Relaxed structures from a DFT study of the fcc Ir(111) / 4 atomic planes of fcc Al(111) / fcc Ir(111) junction

They can include metastable forms and reference structures, such as a clean host or a free molecule. Learned potentials proposed many of the starting structures, and made any amorphous part.

The stack (Al16Ir40), relaxed in r2SCAN under constraints:
56
Lattice="5.5082 0 0 -2.7541 4.7702 0 0 0 42" pbc="T T F"
Ir 0 1.59 6.5
Ir 2.754 1.59 6.5
Ir -1.377 3.975 6.5
Ir 1.377 3.975 6.5
Ir 1.377 0.795 8.705
Ir 4.131 0.795 8.705
Ir 0 3.18 8.705
Ir 2.754 3.18 8.705
Ir 1.377 2.384 10.887
Ir 4.131 2.384 10.887
Ir 0 4.769 10.887
Ir 2.754 4.769 10.887
Ir 0 1.59 13.086
Ir 2.754 1.59 13.086
Ir -1.377 3.975 13.086
Ir 1.377 3.975 13.086
Ir 1.377 0.792 15.344
Ir 4.131 0.792 15.344
Ir 0 3.177 15.344
Ir 2.754 3.177 15.344
Al 0 1.586 17.348
Al 2.754 1.586 17.348
Al -1.377 3.971 17.348
Al 1.377 3.971 17.348
Al 1.379 2.379 19.683
Al 4.133 2.379 19.683
Al 0.002 4.764 19.683
Al 2.756 4.764 19.683
Al 1.393 0.78 22.063
Al 4.147 0.78 22.063
Al 0.016 3.165 22.063
Al 2.77 3.165 22.063
Al 0.018 1.572 24.399
Al 2.772 1.572 24.399
Al -1.359 3.957 24.399
Al 1.395 3.957 24.399
Ir -1.358 2.367 26.403
Ir 1.396 2.367 26.403
Ir -2.735 4.752 26.403
Ir 0.019 4.752 26.403
Ir 0.018 1.569 28.661
Ir 2.772 1.569 28.661
Ir -1.359 3.954 28.661
Ir 1.395 3.954 28.661
Ir 1.396 0.774 30.858
Ir 4.15 0.774 30.858
Ir 0.019 3.159 30.858
Ir 2.773 3.159 30.858
Ir -1.359 2.363 33.039
Ir 1.395 2.363 33.039
Ir -2.736 4.748 33.039
Ir 0.018 4.748 33.039
Ir 0.018 1.568 35.244
Ir 2.773 1.568 35.244
Ir -1.359 3.953 35.244
Ir 1.395 3.953 35.244

The stack (Al16Ir40), relaxed in r2SCAN under constraints:
56
Lattice="5.5082 0 0 -2.7541 4.7702 0 0 0 42" pbc="T T F"
Ir 0 1.59 6.5
Ir 2.754 1.59 6.5
Ir -1.377 3.975 6.5
Ir 1.377 3.975 6.5
Ir 1.377 0.795 8.705
Ir 4.131 0.795 8.705
Ir 0 3.18 8.705
Ir 2.754 3.18 8.705
Ir 1.377 2.384 10.887
Ir 4.131 2.384 10.887
Ir 0 4.769 10.887
Ir 2.754 4.769 10.887
Ir 0 1.589 13.085
Ir 2.754 1.589 13.085
Ir -1.377 3.974 13.085
Ir 1.377 3.974 13.085
Ir 1.377 0.791 15.344
Ir 4.131 0.791 15.344
Ir 0 3.177 15.344
Ir 2.754 3.177 15.344
Al 0.001 1.586 17.346
Al 2.755 1.586 17.346
Al -1.376 3.971 17.346
Al 1.378 3.971 17.346
Al 1.379 2.378 19.68
Al 4.133 2.378 19.68
Al 0.002 4.763 19.68
Al 2.756 4.763 19.68
Al 1.391 0.778 22.058
Al 4.145 0.778 22.058
Al 0.014 3.163 22.058
Al 2.768 3.163 22.058
Al 0.016 1.57 24.391
Al 2.77 1.57 24.391
Al -1.361 3.955 24.391
Al 1.393 3.955 24.391
Ir -1.359 2.364 26.407
Ir 1.395 2.364 26.407
Ir -2.736 4.749 26.407
Ir 0.018 4.749 26.407
Ir 1.393 0.778 28.672
Ir 4.147 0.778 28.672
Ir 0.016 3.163 28.672
Ir 2.77 3.163 28.672
Ir 0.015 1.573 30.867
Ir 2.769 1.573 30.867
Ir -1.362 3.958 30.867
Ir 1.392 3.958 30.867
Ir -1.361 2.369 33.048
Ir 1.393 2.369 33.048
Ir -2.738 4.754 33.048
Ir 0.016 4.754 33.048
Ir 1.393 0.779 35.253
Ir 4.147 0.779 35.253
Ir 0.016 3.164 35.253
Ir 2.77 3.164 35.253

The stack (Al16Ir40), relaxed in r2SCAN under constraints:
56
Lattice="5.5082 0 0 -2.7541 4.7702 0 0 0 42" pbc="T T F"
Ir 0 1.59 6.5
Ir 2.754 1.59 6.5
Ir -1.377 3.975 6.5
Ir 1.377 3.975 6.5
Ir 1.377 0.795 8.705
Ir 4.131 0.795 8.705
Ir 0 3.18 8.705
Ir 2.754 3.18 8.705
Ir 1.376 2.383 10.887
Ir 4.13 2.383 10.887
Ir -0.001 4.769 10.887
Ir 2.753 4.769 10.887
Ir 0 1.589 13.083
Ir 2.754 1.589 13.083
Ir -1.377 3.974 13.083
Ir 1.377 3.974 13.083
Ir 1.379 0.79 15.348
Ir 4.133 0.79 15.348
Ir 0.002 3.175 15.348
Ir 2.756 3.175 15.348
Al 1.377 2.381 17.364
Al 4.131 2.381 17.364
Al 0 4.766 17.364
Al 2.754 4.766 17.364
Al -0.002 1.589 19.697
Al 2.752 1.589 19.697
Al -1.379 3.975 19.697
Al 1.375 3.975 19.697
Al 1.362 0.805 22.075
Al 4.117 0.805 22.075
Al -0.015 3.19 22.075
Al 2.739 3.19 22.075
Al 2.738 0.013 24.409
Al 5.492 0.013 24.409
Al 1.361 2.398 24.409
Al 4.115 2.398 24.409
Ir -0.016 1.604 26.411
Ir 2.738 1.604 26.411
Ir -1.393 3.989 26.411
Ir 1.361 3.989 26.411
Ir 2.738 0.016 28.669
Ir 5.492 0.016 28.669
Ir 1.361 2.402 28.669
Ir 4.115 2.402 28.669
Ir 1.36 0.811 30.867
Ir 4.115 0.811 30.867
Ir -0.017 3.196 30.867
Ir 2.737 3.196 30.867
Ir -0.016 1.607 33.048
Ir 2.738 1.607 33.048
Ir -1.393 3.992 33.048
Ir 1.361 3.992 33.048
Ir 2.738 0.017 35.253
Ir 5.492 0.017 35.253
Ir 1.361 2.402 35.253
Ir 4.115 2.402 35.253

The stack (Al16Ir40), relaxed in r2SCAN under constraints:
56
Lattice="5.5082 0 0 -2.7541 4.7702 0 0 0 42" pbc="T T F"
Ir 0 1.59 6.5
Ir 2.754 1.59 6.5
Ir -1.377 3.975 6.5
Ir 1.377 3.975 6.5
Ir 1.377 0.795 8.705
Ir 4.131 0.795 8.705
Ir 0 3.18 8.705
Ir 2.754 3.18 8.705
Ir 1.377 2.384 10.887
Ir 4.131 2.384 10.887
Ir 0 4.769 10.887
Ir 2.754 4.769 10.887
Ir 0 1.589 13.086
Ir 2.754 1.589 13.086
Ir -1.377 3.974 13.086
Ir 1.377 3.974 13.086
Ir 1.377 0.791 15.343
Ir 4.131 0.791 15.343
Ir 0 3.176 15.343
Ir 2.754 3.176 15.343
Al 0.002 1.586 17.349
Al 2.756 1.586 17.349
Al -1.376 3.972 17.349
Al 1.379 3.972 17.349
Al -1.373 2.381 19.676
Al 1.381 2.381 19.676
Al -2.75 4.766 19.676
Al 0.004 4.766 19.676
Al 1.399 0.781 22.068
Al 4.153 0.781 22.068
Al 0.022 3.167 22.068
Al 2.776 3.167 22.068
Al -1.351 2.368 24.415
Al 1.403 2.368 24.415
Al -2.728 4.754 24.415
Al 0.026 4.754 24.415
Ir 0.027 1.573 26.422
Ir 2.781 1.573 26.422
Ir -1.35 3.959 26.422
Ir 1.404 3.959 26.422
Ir -1.351 2.373 28.676
Ir 1.403 2.373 28.676
Ir -2.728 4.758 28.676
Ir 0.026 4.758 28.676
Ir 1.402 0.782 30.874
Ir 4.156 0.782 30.874
Ir 0.025 3.167 30.874
Ir 2.779 3.167 30.874
Ir 0.026 1.578 33.054
Ir 2.78 1.578 33.054
Ir -1.351 3.963 33.054
Ir 1.403 3.963 33.054
Ir -1.351 2.373 35.26
Ir 1.403 2.373 35.26
Ir -2.728 4.758 35.26
Ir 0.026 4.758 35.26

The stack (Al16Ir40), relaxed in r2SCAN under constraints:
56
Lattice="5.5082 0 0 -2.7541 4.7702 0 0 0 42" pbc="T T F"
Ir 0 1.59 6.5
Ir 2.754 1.59 6.5
Ir -1.377 3.975 6.5
Ir 1.377 3.975 6.5
Ir 1.377 0.795 8.705
Ir 4.131 0.795 8.705
Ir 0 3.18 8.705
Ir 2.754 3.18 8.705
Ir 1.377 2.384 10.887
Ir 4.131 2.384 10.887
Ir -0.001 4.769 10.887
Ir 2.754 4.769 10.887
Ir 0 1.589 13.083
Ir 2.754 1.589 13.083
Ir -1.377 3.974 13.083
Ir 1.377 3.974 13.083
Ir 1.38 0.79 15.348
Ir 4.134 0.79 15.348
Ir 0.003 3.175 15.348
Ir 2.757 3.175 15.348
Al 1.377 2.382 17.363
Al 4.131 2.382 17.363
Al 0 4.767 17.363
Al 2.754 4.767 17.363
Al -0.003 1.591 19.693
Al 2.751 1.591 19.693
Al -1.38 3.976 19.693
Al 1.374 3.976 19.693
Al 1.358 0.808 22.071
Al 4.112 0.808 22.071
Al -0.019 3.193 22.071
Al 2.735 3.193 22.071
Al 2.732 0.018 24.402
Al 5.486 0.018 24.402
Al 1.355 2.403 24.402
Al 4.109 2.403 24.402
Ir -0.025 1.61 26.417
Ir 2.729 1.61 26.417
Ir -1.402 3.995 26.417
Ir 1.352 3.995 26.417
Ir 1.355 0.81 28.681
Ir 4.109 0.81 28.681
Ir -0.022 3.195 28.681
Ir 2.732 3.195 28.681
Ir 2.733 0.016 30.877
Ir 5.487 0.016 30.877
Ir 1.356 2.401 30.877
Ir 4.11 2.401 30.877
Ir -0.022 1.604 33.057
Ir 2.732 1.604 33.057
Ir -1.399 3.989 33.057
Ir 1.355 3.989 33.057
Ir 1.355 0.809 35.262
Ir 4.109 0.809 35.262
Ir -0.022 3.194 35.262
Ir 2.732 3.194 35.262

The stack (Al16Ir40), relaxed in r2SCAN under constraints:
56
Lattice="5.5082 0 0 -2.7541 4.7702 0 0 0 42" pbc="T T F"
Ir 0 1.59 6.5
Ir 2.754 1.59 6.5
Ir -1.377 3.975 6.5
Ir 1.377 3.975 6.5
Ir 1.377 0.795 8.705
Ir 4.131 0.795 8.705
Ir 0 3.18 8.705
Ir 2.754 3.18 8.705
Ir 1.377 2.383 10.889
Ir 4.131 2.383 10.889
Ir 0 4.769 10.889
Ir 2.754 4.769 10.889
Ir 0 1.591 13.086
Ir 2.754 1.591 13.086
Ir -1.377 3.976 13.086
Ir 1.377 3.976 13.086
Ir 1.377 0.793 15.344
Ir 4.131 0.793 15.344
Ir 0 3.178 15.344
Ir 2.754 3.178 15.344
Al 0.001 1.585 17.349
Al 2.756 1.585 17.349
Al -1.376 3.97 17.349
Al 1.379 3.97 17.349
Al 1.378 0.788 19.7
Al 4.133 0.788 19.7
Al 0.001 3.173 19.7
Al 2.756 3.173 19.7
Al 2.742 0 22.07
Al 5.496 0 22.07
Al 1.365 2.385 22.07
Al 4.119 2.385 22.07
Al -0.014 1.591 24.406
Al 2.741 1.591 24.406
Al -1.391 3.976 24.406
Al 1.364 3.976 24.406
Ir 1.363 0.797 26.408
Ir 4.117 0.797 26.408
Ir -0.014 3.182 26.408
Ir 2.74 3.182 26.408
Ir -0.014 1.595 28.663
Ir 2.74 1.595 28.663
Ir -1.391 3.98 28.663
Ir 1.363 3.98 28.663
Ir 2.74 0.004 30.862
Ir 5.494 0.004 30.862
Ir 1.363 2.389 30.862
Ir 4.117 2.389 30.862
Ir 1.363 0.8 33.042
Ir 4.117 0.8 33.042
Ir -0.014 3.185 33.042
Ir 2.74 3.185 33.042
Ir -0.014 1.595 35.247
Ir 2.74 1.595 35.247
Ir -1.391 3.98 35.247
Ir 1.363 3.98 35.247

One of the parted halves (Al16Ir20), relaxed in r2SCAN with the first 8 atoms held:
36
Lattice="5.5082 0 0 -2.7541 4.7702 0 0 0 42" pbc="T T F"
Ir 0 1.59 6.5
Ir 2.754 1.59 6.5
Ir -1.377 3.975 6.5
Ir 1.377 3.975 6.5
Ir 1.377 0.795 8.705
Ir 4.131 0.795 8.705
Ir 0 3.18 8.705
Ir 2.754 3.18 8.705
Ir 0.001 0.001 10.888
Ir 2.755 0 10.888
Ir -1.377 2.386 10.888
Ir 1.378 2.386 10.888
Ir 0.003 1.595 13.085
Ir 2.757 1.595 13.085
Ir -1.374 3.98 13.085
Ir 1.38 3.98 13.085
Ir 1.38 0.795 15.342
Ir 4.134 0.795 15.342
Ir 0.003 3.18 15.342
Ir 2.757 3.18 15.342
Al 0.004 1.589 17.348
Al 2.759 1.589 17.347
Al -1.373 3.974 17.348
Al 1.381 3.974 17.348
Al 1.381 2.376 19.671
Al 4.135 2.376 19.671
Al 0.004 4.762 19.671
Al 2.758 4.761 19.671
Al 1.392 0.764 22.049
Al 4.146 0.764 22.049
Al 0.015 3.149 22.049
Al 2.769 3.149 22.049
Al 1.389 2.36 24.455
Al 4.143 2.36 24.454
Al 0.012 4.745 24.455
Al 2.766 4.745 24.455

One of the parted halves (Ir20), relaxed in r2SCAN with the first 8 atoms held:
20
Lattice="5.5082 0 0 -2.7541 4.7702 0 0 0 42" pbc="T T F"
Ir 0.026 1.578 33.054
Ir 2.78 1.578 33.054
Ir -1.351 3.963 33.054
Ir 1.403 3.963 33.054
Ir -1.351 2.373 35.26
Ir 1.403 2.373 35.26
Ir -2.728 4.758 35.26
Ir 0.026 4.758 35.26
Ir 0.031 1.577 26.502
Ir 2.785 1.577 26.503
Ir -1.346 3.962 26.503
Ir 1.408 3.962 26.503
Ir -1.344 2.373 28.655
Ir 1.41 2.374 28.655
Ir -2.721 4.759 28.655
Ir 0.032 4.759 28.655
Ir 1.406 0.783 30.86
Ir 4.16 0.783 30.86
Ir 0.029 3.168 30.86
Ir 2.783 3.168 30.86
